Relaxed point defects in ZnSiO3 (R-3)

Each is one defect in a periodic cell, named by the atoms that it adds and removes. Nearby atoms may have rearranged, and its site needn't be the most stable one. Unless it was free, the lattice is the bulk crystal's, which may come from another functional.

La in place of one Zn atom (LaO48Si16Zn15, charge +1), loosely relaxed in r2SCAN:
80
Lattice="-4.748 -8.2238 0 -9.496 0 0 -4.748 -2.7413 -9.1828" pbc="T T T"
Zn -14.241 -8.228 -8.7
Zn -9.484 -8.232 -8.695
Zn -11.874 -4.119 -8.695
Zn -7.121 -4.107 -8.697
O -8.545 -9.775 -7.92
O -13.307 -9.748 -7.881
O -16.024 -8.275 -7.882
O -11.289 -8.234 -7.898
O -13.392 -6.658 -7.88
O -8.642 -6.665 -7.871
O -6.217 -5.669 -7.894
O -10.942 -5.634 -7.871
O -13.68 -4.164 -7.921
O -8.897 -4.158 -7.873
O -10.974 -2.554 -7.895
O -6.255 -2.52 -7.92
Si -4.745 -2.746 -7.071
Si -7.121 -6.883 -6.98
Si -11.887 -6.846 -6.982
Si -9.47 -2.735 -6.981
Si -16.595 -9.614 -6.821
Si -11.863 -9.572 -6.821
Si -14.268 -5.495 -6.822
Si -9.494 -5.485 -6.805
O -10.324 -9.734 -5.981
O -5.398 -4.082 -5.978
O -12.758 -2.641 -5.979
O -15.096 -9.806 -5.9
O -12.448 -8.182 -5.9
O -7.703 -8.222 -5.913
O -15.179 -6.699 -5.9
O -10.453 -6.653 -5.895
O -12.758 -5.673 -5.916
O -8.003 -5.734 -5.894
O -10.028 -4.072 -5.894
O -8.021 -2.568 -5.914
Zn -14.24 -8.228 -5.067
Zn -9.478 -8.111 -5.111
Zn -11.779 -4.185 -5.114
Zn -7.223 -4.16 -5.114
Zn -11.871 -6.875 -4.091
Zn -7.093 -6.847 -4.091
Zn -9.505 -2.727 -4.093
La -4.751 -2.742 -4.019
O -8.482 -9.165 -3.278
O -10.907 -8.427 -3.312
O -6.163 -8.367 -3.254
O -13.651 -6.927 -3.254
O -8.889 -6.851 -3.26
O -10.977 -5.316 -3.26
O -6.235 -5.236 -3.31
O -13.188 -4.516 -3.279
O -8.609 -4.283 -3.258
O -11.331 -2.785 -3.31
O -6.802 -2.767 -3.283
O -8.66 -1.158 -3.25
Si -9.493 -5.487 -2.371
Si -4.738 -5.542 -2.344
Si -7.167 -1.354 -2.346
Si -2.324 -1.34 -2.344
Si -14.242 -8.224 -2.19
Si -9.459 -8.178 -2.178
Si -11.848 -4.164 -2.177
Si -7.174 -4.101 -2.18
O -5.591 -4.26 -1.379
O -3.016 -2.719 -1.377
O -5.631 -1.253 -1.379
O -12.72 -8.417 -1.288
O -10.074 -6.821 -1.282
O -5.345 -6.817 -1.284
O -8.046 -5.314 -1.287
O -10.362 -4.317 -1.285
O -10.415 -1.225 -1.284
O -7.972 -8.435 -1.221
O -12.808 -5.329 -1.221
O -7.702 -2.691 -1.217
Zn -7.129 -6.842 -0.451
Zn -11.854 -6.857 -0.45
Zn -9.502 -2.757 -0.448
Zn -4.751 -2.745 -0.399
